Relaxed surfaces of LaPd4Sb2 (P42/mnm)

Miller indices refer to the conventional cell with roughly a = 8.1 Å, c = 4.4 Å. A slab's termination, or an adsorbate's site, needn't be the most stable one. Unless it was free, the lattice is the bulk crystal's, which may come from another functional.

A (211) slab (8 La, 32 Pd and 16 Sb atoms), relaxed in r2SCAN:
56
Lattice="9.1315 0 0 -4.0965 11.0777 0 0 0 25.8015" pbc="T T F"
Sb 4.569 2.302 7.876
Sb -0.339 1.868 7.961
Pd 5.923 0.01 8.086
La 2.505 0.007 8.748
Pd 1.982 3.064 8.691
Pd 3.273 8.321 8.663
La 4.944 5.384 8.811
Sb 0.7 8.776 8.845
Pd 1.493 6.207 8.966
Pd -0.494 4.293 9.083
Pd -1.281 6.998 9.225
Sb 5.737 8.578 9.462
Pd 6.708 2.169 9.62
Pd 4.245 10.893 9.635
Pd 4.044 2.443 10.538
Pd 1.284 10.894 10.746
Sb 2.526 4.633 10.824
Sb 6.939 4.381 11.103
La 0.416 2.331 11.442
Pd 0.078 5.87 11.386
La 2.895 7.886 11.441
Pd -0.493 8.759 11.363
Pd 6.388 6.966 11.601
Pd -3.28 9.779 11.848
Sb 3.048 0.263 11.942
Sb 3.517 10.981 12.241
Pd 6.068 2.125 12.422
Pd 4.68 4.764 12.435
Pd 3.342 2.494 13.366
Pd 1.954 5.133 13.379
Sb 0.408 7.354 13.561
Sb 4.974 6.995 13.86
Pd -1.926 8.556 13.954
Pd 1.634 0.292 14.2
Pd 7.944 1.388 14.415
La -1.526 4.927 14.36
Pd 4.419 9.576 14.439
La 1.03 10.45 14.36
Sb 1.083 2.877 14.698
Sb 5.496 2.625 14.978
Pd 2.641 7.442 15.055
Pd 3.978 4.815 15.264
Pd 1.314 5.089 16.182
Pd -0.319 7.443 16.167
Sb -1.811 9.758 16.34
Pd 0.171 0.259 16.576
Pd -0.615 2.965 16.718
Pd 6.529 1.051 16.835
La 3.077 1.874 16.991
Sb 3.226 9.559 16.957
Pd 6.04 4.194 17.111
La 5.517 7.251 17.054
Pd 0.652 10.015 17.139
Pd 2.099 7.248 17.715
Sb -0.771 5.39 17.84
Sb 3.453 4.956 17.926

A (110) slab (4 La, 16 Pd and 8 Sb atoms), relaxed in r2SCAN:
28
Lattice="4.3248 0 0 0 11.3738 0 0 0 27.6146" pbc="T T F"
Sb 0 0 7.915
Pd 2.162 1.423 8.241
Pd 2.162 9.951 8.241
Pd 0 2.103 9.731
Pd 0 9.271 9.731
Sb 2.162 3.279 10.765
Sb 2.162 8.095 10.765
La 2.162 0 10.912
La 0 5.687 11.082
Pd 0 2.698 12.442
Pd 0 8.676 12.442
Sb 0 0 13.38
Pd 2.162 4.222 13.525
Pd 2.162 7.152 13.525
Pd 2.162 1.465 14.09
Pd 2.162 9.909 14.09
Sb 0 5.687 14.234
Pd 0 2.989 15.173
Pd 0 8.385 15.173
La 0 0 16.533
La 2.162 5.687 16.703
Sb 2.162 2.408 16.849
Sb 2.162 8.966 16.849
Pd 0 3.584 17.883
Pd 0 7.79 17.883
Pd 2.162 4.264 19.373
Pd 2.162 7.11 19.373
Sb 0 5.687 19.7

A (221) slab (10 La, 40 Pd and 20 Sb atoms), relaxed in r2SCAN with the first 21 atoms held:
70
Lattice="11.3738 0 0 5.6869 10.3516 0 0 0 27.2183" pbc="T T F"
Pd 3.144 2.809 11.42
Pd 8.23 2.809 11.42
Pd 4.222 0.08 11.635
Pd 7.151 0.08 11.635
Sb 5.687 2.25 12.271
La 11.374 7.227 12.572
Sb 11.374 1.853 12.873
Pd 9.909 4.023 13.509
Pd 12.838 4.023 13.509
Pd 2.543 1.294 13.724
Pd 8.831 1.294 13.724
Pd 8.23 6.423 13.796
Pd 14.518 6.423 13.796
La 5.687 9.034 13.76
Sb 8.891 9.034 13.76
Sb 13.857 9.034 13.76
Pd 4.222 3.693 14.011
Pd 7.151 3.693 14.011
Sb 5.687 5.863 14.646
La 5.687 0.489 14.948
Sb 11.374 5.467 15.249
Sb 5.687 5.404 7.766
La 5.687 10.262 8.095
Sb 2.467 1.935 8.843
Sb 8.907 1.935 8.843
Pd 4.208 7.27 8.978
Pd 7.166 7.27 8.978
La 5.687 2.057 9.067
Pd 3.557 4.478 9.132
Pd 7.817 4.478 9.132
Pd 8.724 9.659 9.161
Pd 14.024 9.659 9.161
Pd 9.931 6.947 9.542
Pd 12.817 6.947 9.542
Sb 11.374 9.142 9.598
La 11.374 3.722 10.118
Sb 5.687 8.643 10.657
Pd 1.453 0.529 11.066
Pd 9.921 0.529 11.066
La 5.687 5.438 11.32
Sb 8.887 5.4 11.422
Sb 13.861 5.4 11.422
Pd 8.222 8.069 11.434
Pd 14.525 8.069 11.434
Pd 9.952 7.672 15.865
Pd 12.795 7.672 15.865
Pd 7.946 10.017 16.039
Pd 14.801 10.017 16.039
Sb 3.184 2.348 16.1
Sb 8.19 2.348 16.1
Pd 8.814 4.961 16.073
Pd 13.933 4.961 16.073
La 11.374 2.162 16.222
Pd 4.203 7.258 16.354
Pd 7.171 7.258 16.354
La 5.687 4.08 17.396
Sb 5.687 9.132 17.447
Pd 4.262 0.771 17.865
Pd 7.112 0.771 17.865
Sb 11.374 8.909 17.906
Pd 8.758 8.494 18.275
Pd 13.989 8.494 18.275
Pd 2.092 3.356 18.352
Pd 9.282 3.356 18.352
Pd 1.487 0.639 18.5
Pd 9.887 0.639 18.5
La 11.374 5.681 18.48
Sb 8.162 5.893 18.529
Sb 14.585 5.893 18.529
Sb 11.374 2.458 19.785

A (210) slab (12 La, 48 Pd and 24 Sb atoms), relaxed in r2SCAN:
84
Lattice="8.6495 0 0 0 17.9835 0 0 0 26.4301" pbc="T T F"
La 2.162 14.053 7.875
Pd 2.162 8.631 8.396
Pd 6.487 8.602 8.473
Sb 4.329 10.079 8.591
Sb 8.645 10.079 8.591
Sb 2.162 1.121 8.663
Pd 4.389 13.015 8.883
Pd 8.585 13.015 8.883
Sb 6.487 1.001 8.97
Pd 2.162 11.397 9.235
Pd 0.023 7.372 9.485
Pd 4.301 7.372 9.485
Pd 6.487 11.289 9.452
La 0 3.465 9.665
La 4.325 3.465 9.665
Pd 0.097 0.128 9.858
Pd 4.227 0.128 9.858
Sb 2.162 5.869 9.996
Sb 6.487 5.902 10.025
Sb 4.354 15.429 10.001
Sb 8.62 15.429 10.001
Pd 6.487 13.854 10.658
Pd 2.162 13.768 10.786
Pd 6.487 16.724 10.956
Pd 0.074 11.364 11.108
Pd 4.251 11.364 11.108
Pd 2.162 16.565 11.095
Pd 2.162 1.551 11.369
La 2.162 8.847 11.367
La 6.487 8.878 11.42
Pd 6.487 1.498 11.606
Pd 4.355 5.984 11.906
Pd 8.619 5.984 11.906
Pd 2.162 4.272 12.369
Pd 6.487 4.24 12.492
Sb 6.487 11.954 12.579
Pd 0.072 17.914 12.583
Pd 4.253 17.914 12.583
Sb 0.02 2.717 12.715
Sb 4.305 2.717 12.715
Sb 2.162 11.862 12.748
La 0 14.387 13.215
La 4.325 14.387 13.215
Sb 4.344 8.073 13.716
Sb 8.63 8.073 13.716
Sb 6.487 16.912 13.682
Pd 4.397 10.86 13.847
Pd 8.578 10.86 13.847
Pd 2.162 6.55 13.938
Sb 2.162 16.819 13.851
Pd 6.487 6.518 14.061
Pd 0.03 4.806 14.524
Pd 4.295 4.806 14.524
Pd 2.162 9.292 14.824
La 2.162 1.912 15.01
La 6.487 1.943 15.064
Pd 6.487 9.239 15.061
Pd 6.487 12.209 15.335
Pd 4.399 17.41 15.322
Pd 8.576 17.41 15.322
Pd 2.162 12.049 15.475
Pd 6.487 15.006 15.644
Pd 2.162 14.92 15.772
Sb 2.162 4.888 16.405
Sb 6.487 4.921 16.434
Sb 0.029 13.345 16.429
Sb 4.295 13.345 16.429
Pd 4.422 10.662 16.572
Pd 8.552 10.662 16.572
La 0 7.325 16.765
La 4.325 7.325 16.765
Pd 4.348 3.419 16.945
Pd 8.626 3.419 16.945
Pd 2.162 17.485 16.978
Pd 6.487 17.376 17.195
Sb 2.162 9.789 17.46
Pd 0.064 15.759 17.547
Pd 4.26 15.759 17.547
Sb 0.005 0.711 17.839
Sb 4.32 0.711 17.839
Sb 6.487 9.669 17.767
Pd 2.162 2.189 17.957
Pd 6.487 2.16 18.034
La 6.487 14.72 18.555

A (201) slab (8 La, 32 Pd and 16 Sb atoms), relaxed in r2SCAN:
56
Lattice="8.0425 0 0 0 11.8108 0 0 0 27.1528" pbc="T T F"
Sb 5.601 4.867 8.197
Pd 5.199 2.281 8.284
Sb 1.881 10.516 8.378
La 4.25 7.892 8.506
Pd 4.532 10.865 8.512
Pd 2.811 1.151 9.179
Pd 3.252 3.922 9.252
Sb 6.575 0.415 9.488
Pd 6.888 9.583 9.463
Pd 7.339 6.504 9.569
La 0.053 3.285 9.776
Sb 1.9 6.116 9.814
Pd 1.361 8.689 10.321
Pd 0.824 11.459 10.621
Pd 5.142 5.291 10.847
Pd 4.705 2.273 10.983
Sb 5.804 7.901 11.229
La 4.059 10.806 11.327
Sb 2.159 1.723 11.659
Pd 2.657 4.36 11.926
Pd 3.242 7.167 11.95
Pd 6.822 0.881 12.186
Pd 7.332 9.821 12.33
Sb 6.357 3.548 12.589
La 0.103 6.308 12.763
Sb 1.812 9.129 12.98
Pd 1.159 11.725 13.434
Pd 0.721 2.874 13.529
Pd 4.742 5.473 13.624
Pd 5.18 8.433 13.719
Sb 5.833 11.029 14.173
La 4.125 2.038 14.39
Sb 2.336 4.799 14.563
Pd 3.31 10.337 14.823
Pd 2.801 7.466 14.967
Pd 7.264 1.18 15.203
Pd 6.678 3.987 15.227
Sb 6.181 6.623 15.494
La 0.037 9.351 15.825
Sb 1.783 0.446 15.924
Pd 0.683 6.074 16.17
Pd 1.121 3.056 16.306
Pd 4.845 8.699 16.532
Pd 5.382 11.469 16.832
Sb 5.921 2.231 17.339
La 4.075 5.062 17.377
Pd 3.317 1.843 17.584
Sb 2.554 7.932 17.665
Pd 2.866 10.575 17.689
Pd 7.274 4.425 17.901
Pd 6.832 7.195 17.974
La 0.229 0.455 18.647
Pd 0.511 9.292 18.64
Sb 5.903 9.642 18.775
Pd 1.178 6.066 18.869
Sb 1.58 3.479 18.956

A (310) slab (10 La, 40 Pd and 20 Sb atoms), relaxed in r2SCAN:
70
Lattice="4.3248 0 0 0 25.4325 0 0 0 28.0338" pbc="T T F"
Sb 2.162 0.179 7.884
Sb 0 21.89 8.424
Pd 2.162 7.776 8.533
Pd 0 18.742 8.807
Sb 0 9.202 8.851
La 2.162 14.331 8.879
Pd 0 24.556 8.885
La 0 2.464 9.021
Pd 2.162 20.361 9.025
Pd 0 6.395 9.432
Pd 0 12.326 9.378
Pd 2.162 10.501 9.519
Sb 2.162 4.837 9.79
Sb 2.162 17.633 9.796
Pd 2.162 22.983 9.832
Pd 2.162 0.244 10.573
Sb 0 14.274 11.218
Pd 0 17.002 11.246
Pd 2.162 12.579 11.347
La 0 20.236 11.339
Pd 0 10.347 11.361
La 2.162 7.654 11.478
Pd 0 4.678 11.634
Pd 0 23.907 11.594
Pd 2.162 2.832 11.844
Sb 0 1.209 11.906
Pd 2.162 15.322 12.282
Sb 2.162 22.565 12.489
Pd 2.162 18.09 12.769
Sb 2.162 10.448 13.026
Pd 2.162 4.931 13.676
Sb 0 6.519 13.752
Pd 0 3.003 13.925
La 2.162 0 14.017
Pd 0 9.203 14.014
La 0 12.716 14.017
Pd 0 16.229 14.02
Pd 0 22.429 14.109
Sb 0 18.914 14.282
Pd 2.162 20.501 14.357
Sb 2.162 14.985 15.008
Pd 2.162 7.343 15.265
Sb 2.162 2.868 15.545
Pd 2.162 10.11 15.752
Sb 0 24.224 16.128
Pd 2.162 22.601 16.19
Pd 0 1.526 16.44
Pd 0 20.754 16.4
La 2.162 17.778 16.555
La 0 5.197 16.694
Pd 2.162 12.853 16.687
Pd 0 15.086 16.673
Pd 0 8.431 16.788
Sb 0 11.159 16.816
Pd 2.162 25.189 17.461
Pd 2.162 2.449 18.202
Sb 2.162 7.799 18.238
Sb 2.162 20.595 18.244
Pd 2.162 14.931 18.515
Pd 0 19.038 18.602
Pd 0 13.106 18.655
Pd 2.162 5.072 19.009
La 0 22.969 19.013
Pd 0 0.876 19.148
Pd 0 6.69 19.227
La 2.162 11.101 19.154
Sb 0 16.23 19.183
Pd 2.162 17.656 19.501
Sb 0 3.542 19.61
Sb 2.162 25.254 20.149
